Relaxed structures: Fd-3m Ge(110) on Im-3 IrP3(110)

2 cells of Ge(110) on 1 of IrP3(110), with [1-12] along [1-1-1]; the film is strained by +0.2% and +0.2% in the plane and +0.0% along its normal. The learned potential PET-MAD placed the film on the substrate, for up to three pairs of terminations. DFT then relaxed up to 6 Å on each side of the interface, with the rest of the substrate held and the rest of the film rigid, and the same atoms of each slab alone.

The interface (Ge44H4Ir16P48), relaxed in r2SCAN+rVV10:
112
Lattice="6.9451 0 0 -2.315 6.5479 0 0 0 60.48" pbc="T T F"
Ir 3.526 0.059 7.905
P 2.428 1.898 8.444
P 4.025 3.401 8.518
P 0.107 4.897 8.836
P 4.697 0.246 9.721
P 5.781 2.177 9.713
Ir 1.156 1.664 10.431
P -1.263 5.834 10.374
P 1.376 3.976 10.509
Ir 3.528 4.891 10.471
P 3.256 1.212 11.327
P 4.554 3.036 11.379
P 0.049 4.879 12.068
P 0.033 1.418 12.497
P 3.316 6.042 12.498
Ir 3.473 0 13.308
Ir -1.157 3.274 13.308
P 1.318 0.499 14.097
P 4.599 5.139 14.097
P 4.599 1.659 14.529
P 0.031 3.523 15.317
P 1.318 5.344 15.317
Ir 1.157 1.637 16.143
P 3.312 2.569 16.106
Ir 3.473 4.911 16.143
P 5.949 0.705 16.181
P -1.318 4.478 16.97
P -0.031 6.298 16.97
P 4.661 1.615 17.758
P 0.997 2.775 18.19
P 2.346 4.683 18.19
Ir 3.473 0 18.979
Ir -1.157 3.274 18.979
P 2.284 1.865 19.767
P 3.633 3.773 19.767
P -0.031 4.933 20.199
P 4.661 0.249 20.988
P 5.949 2.07 20.988
Ir 1.157 1.637 21.814
Ir 3.473 4.911 21.814
P -1.318 5.843 21.776
P 1.318 3.979 21.852
P 3.312 1.204 22.64
P 4.599 3.025 22.64
P 0.031 4.889 23.429
P 0.031 1.409 23.861
P 3.312 6.049 23.861
Ir 1.161 6.547 24.643
Ir 5.783 3.275 24.655
P 1.317 0.495 25.441
P 4.584 5.134 25.47
P 4.588 1.665 25.878
P 0.058 3.513 26.636
P 1.325 5.339 26.648
P 3.283 2.605 27.439
P 5.951 0.72 27.547
Ir 1.177 1.628 27.466
Ir 3.453 4.934 27.517
P -1.259 4.527 28.222
P 0.049 6.314 28.241
P 4.692 1.753 29.053
P 1.088 2.551 29.642
P 2.314 4.522 29.754
Ir -1.006 3.405 30.145
Ge 0.354 5.181 31.121
Ge 2.122 1.089 31.287
Ge 4.075 4.362 31.288
Ge 4.401 1.866 31.562
Ge 5.728 1.006 33.432
Ge 1.061 1.907 33.36
Ge 1.088 4.391 33.363
Ge 3.403 5.126 33.489
Ge 2.221 1.071 35.36
Ge 4.541 1.866 35.395
Ge 4.615 4.306 35.415
Ge -0.052 5.167 35.384
Ge 5.727 1.055 37.38
Ge 1.095 1.874 37.38
Ge 1.097 4.329 37.38
Ge 3.41 5.148 37.38
Ge 2.255 1.055 39.381
Ge 4.568 1.874 39.381
Ge 4.57 4.329 39.381
Ge -0.062 5.148 39.381
Ge 5.727 1.055 41.382
Ge 1.095 1.874 41.382
Ge 1.097 4.329 41.382
Ge 3.41 5.148 41.382
Ge 2.255 1.055 43.383
Ge 4.568 1.874 43.383
Ge 4.57 4.329 43.383
Ge -0.062 5.148 43.383
Ge 5.727 1.055 45.384
Ge 1.095 1.874 45.384
Ge 1.097 4.329 45.384
Ge 3.41 5.148 45.384
Ge 2.253 1.055 47.383
Ge 4.569 1.871 47.384
Ge 4.569 4.329 47.383
Ge -0.061 5.145 47.384
Ge 5.729 1.053 49.384
Ge 1.095 1.873 49.384
Ge 1.099 4.327 49.384
Ge 3.41 5.147 49.384
Ge 2.267 1.042 51.353
Ge 4.549 1.884 51.351
Ge 4.583 4.316 51.353
Ge -0.081 5.157 51.351
H 5.286 1.365 52.6
H 1.528 1.559 52.601
H 0.656 4.638 52.6
H 3.843 4.833 52.601

The strained slab of Fd-3m Ge(110) alone (Ge44H4), relaxed in r2SCAN+rVV10:
48
Lattice="6.9451 0 0 -2.315 6.5479 0 0 0 35.84" pbc="T T F"
Ge 1.933 1.182 7.171
Ge 4.248 4.455 7.171
Ge 4.084 2.116 7.947
Ge -0.546 5.39 7.947
Ge 1.002 1.845 9.428
Ge 3.317 5.118 9.427
Ge 5.62 1.034 9.475
Ge 0.99 4.309 9.475
Ge 2.123 1.054 11.47
Ge 4.443 1.869 11.492
Ge 4.438 4.328 11.47
Ge -0.187 5.143 11.492
Ge 5.612 1.046 13.488
Ge 0.98 1.865 13.488
Ge 0.982 4.32 13.488
Ge 3.295 5.139 13.488
Ge 2.139 1.046 15.489
Ge 4.452 1.865 15.489
Ge 4.454 4.32 15.489
Ge -0.178 5.139 15.489
Ge 5.612 1.046 17.49
Ge 0.98 1.865 17.49
Ge 0.982 4.32 17.49
Ge 3.295 5.139 17.49
Ge 2.139 1.046 19.491
Ge 4.452 1.865 19.491
Ge 4.454 4.32 19.491
Ge -0.178 5.139 19.491
Ge 5.612 1.046 21.492
Ge 0.98 1.865 21.491
Ge 0.982 4.32 21.492
Ge 3.295 5.139 21.491
Ge 2.138 1.046 23.491
Ge 4.453 1.863 23.491
Ge 4.453 4.32 23.491
Ge -0.177 5.137 23.491
Ge 5.613 1.044 25.492
Ge 0.979 1.865 25.491
Ge 0.983 4.318 25.492
Ge 3.294 5.138 25.491
Ge 2.152 1.033 27.461
Ge 4.434 1.875 27.459
Ge 4.467 4.307 27.461
Ge -0.196 5.149 27.459
H 5.171 1.356 28.708
H 1.413 1.55 28.708
H 0.54 4.63 28.708
H 3.728 4.824 28.708
